Relaxed structures: amorphous Ge26Ag20Sb16Te38

A learned potential made each cell by melting and quenching, and DFT then relaxed it at 0 K.

A cell of the glass, with its volume free (20 Ag, 26 Ge, 16 Sb and 38 Te atoms), relaxed in r2SCAN+rVV10:
100
Lattice="14.1736 0 0 0 14.1736 0 0 0 14.1736" pbc="T T T"
Ag 6.535 6.66 0.012
Te 4.52 4.75 0.318
Ge 3.645 9.598 0.312
Te 13.047 4.963 0.411
Te 6.245 12.358 0.439
Sb 11.137 7.526 0.555
Te 0.304 11.313 0.68
Sb 3.516 13.302 0.763
Ge 9.417 9.665 0.923
Sb 12.14 12.858 1.151
Ge 5.841 2.706 1.445
Ge 1.718 2.943 1.39
Ag 9.288 3.422 1.619
Sb 5.132 8.107 1.986
Ge 3.693 1.507 2.175
Te -0.001 1.021 2.435
Ag 11.187 1.437 2.478
Te 8.975 13.853 2.552
Te 0.549 7.669 2.809
Te 3.194 11.273 2.828
Sb 11.782 4.16 2.865
Ge 10.825 6.637 3.044
Sb 6.061 10.617 3.154
Ge 8.917 10.046 3.36
Ag 0.539 10.577 3.402
Te 7.255 3.499 3.603
Te 8.292 7.233 3.627
Ge 3.056 7.423 3.592
Te 11.984 10.309 3.889
Te 3.417 4.83 3.978
Sb 0.281 4.965 4.269
Ge 3.417 0.644 4.505
Ge 7.862 1.041 4.476
Ag 10.039 12.292 4.601
Te 5.723 13.66 4.789
Ge 11.544 7.9 5.012
Ge 0.238 0.424 5.084
Te 11.706 0.481 5.225
Ag 2.079 12.604 5.211
Ge 3.033 8.572 5.82
Te 9.843 3.978 5.942
Te 5.5 9.59 5.942
Sb 9.207 8.402 6.212
Sb 0.869 10.211 6.203
Te 0.57 2.808 6.379
Ge 4.642 4.761 6.385
Te 13.344 6.616 6.403
Ag 12.007 11.291 6.496
Sb 3.355 2.231 6.734
Ge 8.803 0.782 6.872
Te 8.421 12.265 6.854
Ag 5.473 12.095 7.262
Ag 0.186 12.81 7.341
Ge 9.463 6.05 7.433
Te 2.906 6.55 7.579
Ag 2.707 11.544 7.931
Sb 11.271 1.222 7.997
Te 6.671 1.815 8.174
Ge 11.533 4.148 8.277
Te 7.064 5.749 8.456
Te 11.299 9.307 8.533
Ge 2.989 14.085 8.505
Ag 3.824 8.972 8.666
Te 11.664 12.705 8.891
Ag 11.265 6.593 9.126
Sb 14.034 8.591 9.153
Te 0.57 0.574 9.311
Ge 6.21 13.538 9.33
Ge 9.278 11.453 9.352
Te 6.326 9.72 9.591
Ge 7.265 3.584 10.283
Te 13.992 3.954 10.293
Te 3.943 3.872 10.399
Te 10.013 3.144 10.462
Ge 7.034 7.358 10.639
Sb 2.604 10.544 10.7
Te 8.256 13.426 10.991
Te 4.201 14.126 10.969
Sb 13.198 6.564 11.137
Ag 13.285 13.153 11.15
Sb 2.872 7.691 11.315
Sb 13.984 10.498 11.296
Te 9.351 8.456 11.502
Ag 10.433 5.723 11.668
Ag 5.173 5.925 11.838
Ag 6.926 11.155 12.045
Ge 1.787 4.306 12.103
Ag 5.268 8.768 12.43
Ag 12.096 3.447 12.469
Ge 4.52 2.31 12.577
Ag 4.189 11.545 12.686
Te 1.822 1.744 13.087
Te 12.632 0.595 13.26
Ge 7.694 8.883 13.507
Te 7.515 2.028 13.642
Ge 13.625 9.072 13.583
Te 10.312 11.574 13.563
Ag 10.189 1.562 13.87
Te 1.791 7.694 13.924
Te 9.049 5.618 14.092

A cell of the glass, with its volume free (20 Ag, 26 Ge, 16 Sb and 38 Te atoms), relaxed in r2SCAN+rVV10:
100
Lattice="14.1338 0 0 0 14.1338 0 0 0 14.1338" pbc="T T T"
Te 11.83 1.879 0.06
Ge 9.238 11.849 0.069
Ag 6.178 3.449 0.629
Te 8.1 1.392 0.742
Te 2.888 10.32 1.069
Ge 11.389 4.411 1.384
Te 8.683 5.02 1.439
Te 4.093 6.642 1.455
Ag 12.522 10.184 1.62
Ge 1.446 7.119 1.653
Ge 1.461 0.692 1.77
Sb 2.742 3.133 1.866
Ag 7.075 7.706 1.905
Te 0.342 4.662 2.044
Te 9.601 9.971 2.011
Ge 13.181 1.292 2.285
Ge 7.26 13.474 2.395
Ag 2.798 12.745 2.471
Ag 9.931 7.135 2.597
Te 11.778 13.153 2.641
Ge 0.781 9.373 2.694
Te 4.92 0.751 2.904
Sb 6.496 3.202 3.472
Ag 4.569 8.609 3.495
Te 5.247 11.305 3.607
Sb 11.029 2.302 3.696
Sb 4.212 4.925 3.789
Te 12.149 7.788 4.012
Ag 7.502 9.555 4.053
Ag 8.722 4.92 4.289
Ag 9.667 11.638 4.29
Te 0.832 12.135 4.635
Te 6.706 6.777 4.665
Te 8.417 14.105 4.837
Te 1.898 8.193 5.023
Ge 12.242 12.465 5.234
Te 0.554 1.692 5.348
Ge 4.274 0.362 5.509
Ag 9.479 7.637 5.536
Ge 12.133 0.871 5.719
Sb 1.046 4.548 5.686
Ge 12.865 5.967 5.738
Ag 11.459 9.948 5.697
Te 10.826 4.329 5.879
Sb 6.214 12.613 5.95
Ag 4.388 7.348 6.098
Sb 2.576 10.664 6.332
Te 5.056 2.755 6.483
Te 8.724 10.229 6.501
Ag 2.043 13.742 6.529
Sb 8.176 2.065 7.261
Te 5.381 9.491 7.821
Ge 12.623 7.222 7.889
Sb 11.075 1.623 8.071
Te 12.829 9.823 8.096
Sb 0.761 3.432 8.395
Te 10.032 7.347 8.415
Ge 0.932 11.387 8.476
Ag 4.821 12.336 8.463
Sb 10.887 12.928 8.497
Te 4.1 6.129 8.57
Te 7.618 4.482 8.84
Sb 7.092 14.089 9.013
Sb 3.647 3.287 9.176
Te 2.7 14.089 9.161
Te 0.025 5.95 9.62
Ge 6.333 7.522 9.556
Ag 3.589 10.046 9.712
Ag 2.257 7.575 9.92
Ge 9.993 5.185 10.017
Ag 13.014 1.959 10.074
Te 13.177 13.191 10.15
Te 8.139 10.544 10.26
Te 1.152 9.929 10.861
Sb 9.215 13.497 10.893
Ge 7.158 3.012 11.021
Ag 12.272 4.568 11.136
Sb 5.341 1.031 11.183
Ag 3.756 12.507 11.171
Te 9.649 2.256 11.493
Ge 5.781 10.967 11.512
Te 11.582 9.386 11.776
Te 2.856 4.578 12.02
Te 5.349 8.374 12.05
Ge 11.825 12.158 12.342
Te 6.161 4.986 12.444
Ge 13.712 2.606 12.46
Sb 9.011 5.951 12.526
Ge 9.082 9.899 12.648
Ge 2.061 11.602 12.944
Ge 7.245 14.003 12.891
Ag 0.223 4.954 13.055
Te 1.568 0.907 13.199
Te 0.812 7.627 13.267
Ge 11.664 5.781 13.38
Ge 3.798 2.548 13.455
Ge 7.644 8.069 13.539
Ge 12.4 8.17 14.061
Te 6.396 11.711 14.106
Te 13.813 12.093 14.094

A cell of the glass, with its volume free (20 Ag, 26 Ge, 16 Sb and 38 Te atoms), relaxed in r2SCAN+rVV10:
100
Lattice="14.1254 0 0 0 14.1254 0 0 0 14.1254" pbc="T T T"
Te 0.375 10.468 0.009
Sb 8.324 3.672 0.189
Te 0.559 6.892 0.167
Sb 10.464 7.211 0.403
Sb 9.83 0.566 0.484
Ag 5.042 5.303 0.662
Te 5.554 8.069 0.711
Ge 6.42 1.972 0.911
Ge 2.484 0.371 0.958
Ge 1.46 2.844 1.237
Te 3.764 11.652 1.508
Te 10.554 12.011 1.547
Ag 8.243 7.875 1.867
Te 13.122 3.471 2.215
Ag 7.305 12.573 2.448
Ag 7.595 5.057 2.495
Ge 13.692 6.049 2.495
Te 3.315 4.248 2.703
Ge 8.696 10.255 2.697
Sb 14.122 13.493 2.805
Te 13.413 9.851 2.922
Sb 11.555 7.655 3.078
Sb 5.779 10.347 3.15
Te 9.338 1.389 3.248
Ge 6.888 2.542 3.335
Te 2.884 8.328 3.272
Ge 2.125 12.078 3.578
Te 3.405 0.237 4.02
Ge 12.105 12 3.97
Ag 0.305 1.775 4.07
Te 10.303 5.059 4.192
Sb 1.516 6.018 4.319
Te 7.048 7.306 4.319
Ag 9.131 13.213 4.764
Sb 6 13.379 4.756
Ag 6.564 4.521 5.019
Ag 4.432 6.486 5.081
Te 8.992 10.545 5.324
Ge 12.784 4.935 5.532
Sb 2.551 10.147 5.517
Sb 12.058 0.741 5.795
Ag 5.857 1.832 5.838
Ge 4.082 3.854 5.813
Ag 11.064 8.795 5.944
Ge 9.207 6.808 5.987
Sb 5.367 10.875 6.03
Ge 9.586 2.981 6.086
Te 1.511 3.087 6.199
Te 13.754 11.178 6.502
Ge 0.261 13.789 6.622
Ge 2.695 0.654 6.667
Te 13.115 7.273 6.972
Te 8.429 0.614 7.07
Te 7.975 4.755 7.39
Te 3.535 7.693 7.418
Sb 11.995 3.129 7.465
Ge 10.833 0.04 8.108
Te 11.219 11.448 8.144
Te 3.093 11.847 8.535
Te 4.301 4.176 8.578
Sb 5.308 1.494 8.667
Ag 11.008 7.62 8.716
Ag 1.278 6.885 8.929
Te 7.038 12.154 9.031
Te 0.028 0.337 9.217
Ag 9.639 3.015 9.188
Te 8.429 8.511 9.239
Ag 2.861 0.445 9.6
Te 0.346 4.315 9.573
Ge 5.084 7.888 9.733
Ge 5.073 10.515 9.681
Ag 6.408 5.513 9.755
Sb 0.837 10.155 9.807
Ge 13.079 12.133 10.025
Ge 9.121 10.956 10.244
Ag 11.459 1.093 10.335
Ge 2.629 3.087 10.39
Te 7.316 2.306 10.731
Te 10.521 5.429 10.781
Te 12.539 8.709 10.947
Ge 8.182 6.641 11.182
Te 2.829 7.638 11.308
Ag 9.834 2.885 12.035
Ge 13.638 4.294 12.039
Te 11.35 12.758 11.961
Ge 1.936 11.198 12.109
Sb 3.658 4.992 12.222
Te 4.691 11.19 12.232
Ag 6.408 4.354 12.325
Ge 6.26 8.754 12.366
Te 1.494 13.843 12.48
Te 12.46 2.087 12.666
Ag 12.385 6.382 12.709
Te 8.339 10.481 12.844
Sb 11.285 9.82 13.335
Ge 1.435 4.509 13.546
Te 4.25 1.853 13.593
Ag 7.683 6.376 13.778
Ge 13.445 13.052 14.069
Te 7.215 13.749 14.115

A cell of the glass, with its volume free (20 Ag, 26 Ge, 16 Sb and 38 Te atoms), relaxed in r2SCAN+rVV10:
100
Lattice="14.1503 0 0 0 14.1503 0 0 0 14.1503" pbc="T T T"
Ag 1.451 9.273 0.18
Sb 3.485 11.351 0.176
Ge 6.916 3.728 0.497
Sb 1.111 3.076 0.816
Ge 13.483 6.756 1.215
Te 13.672 11.031 1.24
Ge 9.381 12.522 1.197
Ag 11.779 13.538 1.233
Te 7.16 14.13 1.33
Te 2.005 6.818 1.443
Te 0.374 0.416 1.557
Ag 10.532 3.971 1.647
Ag 9.67 8.374 1.598
Ag 3.76 9.174 1.853
Ge 12.189 8.885 2.043
Ge 8.453 2.243 2.271
Te 5.929 7.522 2.325
Sb 3.448 3.514 2.632
Te 13.268 4.327 2.568
Sb 8.224 10.462 2.558
Ag 5.887 4.808 2.769
Ge 10.265 0.622 3.065
Te 9.835 6.122 3.311
Te 3.898 0.865 3.438
Te 4.207 11.334 3.828
Ge 1.406 4.374 4.186
Sb 1.729 7.08 4.341
Ge 1.771 10.272 4.389
Te 10.373 10.69 4.403
Ag 1.33 0.494 4.486
Te 7.227 3.126 4.546
Te 13.272 8.398 4.472
Te 12.052 1.746 4.58
Ag 7.42 6.125 4.829
Ge 9.761 13.165 4.892
Te 7.092 13.182 5.106
Ag 9.999 3.502 5.188
Ge 11.641 6.336 5.236
Te 0.103 12.315 5.163
Ge 5.483 1.268 5.712
Te 0.988 2.738 6.118
Ag 12.798 4.221 6.052
Sb 4.813 11.265 6.65
Te 6.696 8.017 6.754
Ge 11.395 13.907 6.797
Te 2.432 9.744 7.023
Te 4.431 3.964 7.077
Sb 3.889 7.055 7.059
Sb 10.16 7.675 7.067
Te 3.44 13.731 7.43
Sb 9.425 4.914 7.5
Ag 6.717 5.305 7.648
Te 0.763 6.731 7.582
Ge 0.9 12.289 7.798
Ag 7.546 13.598 7.841
Te 9.627 1.398 7.858
Te 13.537 0.497 8.374
Te 12.965 10.297 8.621
Ge 11.057 12.144 8.621
Te 11.95 4.26 8.783
Sb 12.274 7.178 8.922
Te 8.648 11.155 8.877
Sb 0.909 4.34 9.283
Te 6.457 1.617 9.459
Ge 3.659 4.032 9.594
Ag 6.83 7.447 9.749
Ag 8.001 4.084 9.9
Ag 9.384 8.66 9.884
Sb 3.91 7.235 9.962
Te 4.659 10.222 10.017
Ge 3.963 13.266 10.051
Ge 10.015 1.181 10.473
Ge 3.964 1.626 10.526
Ge 5.724 5.163 10.614
Sb 12.083 13.642 10.666
Te 1.448 12.696 11.085
Ge 7.809 0.315 11.303
Ag 9.007 6.303 11.261
Ge 7.166 12 11.252
Sb 10.407 3.616 11.371
Ge 12.912 10.067 11.371
Ag 11.529 7.836 11.494
Te 0.945 8.544 11.624
Te 0.735 2.259 11.674
Ge 2.727 10.504 11.835
Sb 1.051 5.117 12.087
Ge 7.097 8.831 12.137
Te 9.679 11.878 12.703
Sb 9.666 9.009 13.05
Ag 12.744 12.084 12.98
Te 12.571 5.711 13.059
Ag 12.97 0.908 13.227
Te 4.258 1.488 13.174
Te 4.891 5.2 13.167
Ge 6.951 1.557 13.308
Ag 2.053 13.761 13.642
Te 10.449 1.971 13.863
Ge 6.543 7.16 13.948
Te 6.208 10.932 13.867
Te 8.722 5.606 13.96

A cell of the glass, with its volume free (20 Ag, 26 Ge, 16 Sb and 38 Te atoms), relaxed in r2SCAN+rVV10:
100
Lattice="14.0906 0 0 0 14.0906 0 0 0 14.0906" pbc="T T T"
Ge 7.044 9.658 0.036
Ag 7.93 0.097 0.28
Te 10.277 6.785 0.373
Ag 2.265 4.918 0.455
Te 10.258 1.866 0.559
Te 3.282 7.561 0.676
Ag 8.983 4.36 0.783
Ge 0.73 10.561 0.803
Ag 5.201 13.706 1.01
Sb 13.128 2.006 1.165
Te 2.283 2.142 1.203
Te 13.467 4.905 1.243
Ge 5.826 8.098 1.581
Te 6.592 5.596 1.822
Sb 7.5 11.717 1.774
Te 10.456 11.906 2.011
Te 6.58 1.852 2.114
Te 3.851 11.564 2.108
Ag 4.38 3.975 2.192
Te 14.016 12.797 2.164
Te 13.99 8.673 2.657
Ge 11.624 6.398 2.76
Ag 4.005 1.218 3.216
Ge 2.466 7.927 3.293
Ge 11.876 1.935 3.55
Te 9.165 8.33 3.514
Ge 10.264 14.078 3.556
Te 2.36 5.179 3.743
Sb 2.24 13.111 3.795
Sb 10.132 4.071 3.904
Sb 5.198 9.175 4.077
Ge 8.005 0.887 4.175
Ge 7.897 6.14 4.527
Sb 7.671 10.686 4.504
Sb 12.563 10.736 4.659
Te 6.192 13.359 5.288
Ge 5.63 6.883 5.373
Te 13.551 1.079 5.482
Sb 2.034 2.394 5.503
Te 13.155 6.182 5.547
Ag 11.053 8.287 5.524
Sb 1.382 10.97 5.65
Ge 8.647 2.625 5.827
Te 10.81 12.863 5.833
Ge 3.69 5.439 6.066
Te 6.007 3.264 6.285
Ge 11.241 4.58 6.314
Te 2.06 7.729 6.495
Te 4.253 10.876 6.674
Te 9.184 6.172 7.13
Ag 10.372 1.203 7.249
Sb 3.121 0.282 7.339
Te 12.685 9.69 7.478
Ag 12.688 2.741 7.632
Sb 0.745 12.765 7.773
Te 1.204 3.874 7.895
Te 6.085 7.664 7.852
Te 8.815 10.954 7.853
Ge 6.87 12.845 7.897
Ge 13.924 7.15 7.964
Ag 10.265 8.4 8.268
Ge 3.656 8.901 8.413
Ag 10.341 3.746 8.705
Te 8.085 0.902 8.777
Ge 5.972 3.753 8.883
Sb 4.256 5.803 9.138
Ag 12.308 12.142 9.068
Ge 2.371 1.94 9.268
Ge 4.738 12.318 9.31
Te 11.993 0.807 9.733
Ge 2.167 11.756 9.904
Ag 9.645 12.814 9.866
Ge 8.201 4.192 9.975
Ge 4.57 2.316 10.395
Ag 8.698 10.05 10.449
Te 5.817 10.098 10.493
Ge 0.436 1.188 10.605
Te 1.127 9.309 10.671
Te 7.979 6.666 10.945
Te 11.143 8.378 10.904
Ge 12.773 10.502 11.047
Te 12.031 4.529 11.181
Ag 8.024 0.521 11.583
Te 1.979 5.035 11.629
Te 5.171 14.037 11.612
Sb 5.331 6.532 11.755
Ag 10.643 2.099 11.88
Te 1.024 13.121 11.99
Sb 0.069 3.116 12.403
Te 7.741 3.163 12.392
Te 9.07 12.193 12.516
Sb 4.885 3.781 12.637
Ag 0.849 7.344 12.796
Ag 9.136 8.828 12.913
Sb 4.994 11.016 12.997
Ge 12.505 6.478 13.058
Ag 2.556 9.652 13.072
Ag 3.046 0.45 13.334
Te 12.376 10.311 13.708
Ge 11.419 12.937 13.703

A cell of the glass, with its volume free (20 Ag, 26 Ge, 16 Sb and 38 Te atoms), relaxed in r2SCAN+rVV10:
100
Lattice="14.1416 0 0 0 14.1416 0 0 0 14.1416" pbc="T T T"
Te 2.541 13.891 0.098
Ge 11.924 3.939 0.202
Sb 9.684 0.438 0.399
Ge 9.58 3.135 0.421
Ag 10.833 10.373 0.427
Ge 3.401 2.962 0.53
Ag 13.173 8.351 0.496
Te 2.331 9.803 0.673
Ag 14.074 5.549 1.025
Te 6.99 0.324 1.095
Ag 13.741 11.11 1.166
Ge 4.394 8.005 1.29
Te 3.035 5.6 1.536
Ag 4.412 11.226 1.939
Te 7.482 6.326 2.168
Te 7.073 10.218 2.434
Sb 12.209 2.245 2.476
Ag 9.286 8.439 2.455
Ge 1.399 13.429 2.538
Te 0.691 3.19 2.65
Ge 8.575 3.865 2.622
Te 4.564 2.162 2.852
Te 12.946 13.506 2.901
Te 13.706 7.546 3.074
Sb 10.725 10.729 3.166
Ag 7.522 12.818 3.396
Sb 1.905 11.052 3.747
Ge 2.239 1.306 3.806
Ge 11.145 7.235 3.792
Ge 13.346 10.194 3.81
Te 9.56 0.513 3.907
Te 10.915 4.526 3.886
Sb 4.534 4.976 3.899
Te 3.814 8.044 3.961
Ag 7.382 2.382 4.308
Te 4.75 12.804 4.299
Ge 6.001 9.304 4.688
Ag 9.652 9.174 5.308
Ag 9.529 12.011 5.337
Te 7.46 7.38 5.662
Ge 2.84 4.263 5.893
Sb 0.262 5.004 5.88
Ag 7.474 14.047 6.021
Ge 5.31 11.096 6.251
Te 13.817 2.199 6.415
Ge 13.496 9.786 6.436
Te 1.239 12.121 6.43
Sb 2.587 1.623 6.478
Te 5.65 1.929 6.474
Te 11.684 7.515 6.451
Te 8.493 4.328 6.629
Te 1.394 8.108 6.662
Sb 9.85 1.104 6.868
Te 11.669 13.111 6.859
Te 4.375 5.566 7.646
Ge 3.298 11.049 7.75
Ge 7.05 12.201 7.674
Te 8.939 10.369 7.915
Ag 9.598 6.641 8.041
Sb 10.955 3.782 8.093
Ge 6.836 8.6 8.127
Ge 6.43 3.747 8.279
Sb 0.415 6.157 8.481
Ge 13.023 10.413 8.868
Te 3.86 13.281 9.098
Ge 13.523 2.507 9.172
Ge 3.247 8.953 9.292
Ge 11.916 12.583 9.501
Ag 12.004 6.135 9.566
Te 0.039 14.059 9.706
Ge 2.758 5.88 9.829
Te 9.922 1.693 9.911
Te 2.014 3.112 9.928
Te 7.648 6.814 9.958
Ge 6.08 12.16 10.008
Sb 11.49 8.724 10.318
Ag 7.447 2.648 10.378
Te 1.07 10.222 10.433
Ag 9.73 4.774 10.526
Ag 9.825 11.161 10.555
Te 5.005 9.926 11.144
Ag 2.177 12.737 11.226
Te 5.065 1.73 11.333
Ag 8.874 8.675 11.656
Sb 8.914 13.547 11.885
Ge 11.73 5.601 12.3
Te 4.637 5.889 12.342
Ge 13.269 9.367 12.275
Te 12.702 2.182 12.446
Te 0.281 6.286 12.456
Sb 6.13 13.427 12.541
Sb 1.061 3.488 12.639
Sb 8.051 4.223 12.749
Ag 0.225 14.083 12.661
Te 12.547 11.911 12.923
Te 8.378 10.991 13.191
Ag 3.859 11.522 13.178
Ge 5.469 3.526 13.298
Sb 7.216 6.899 13.451
Te 10.54 7.493 13.78
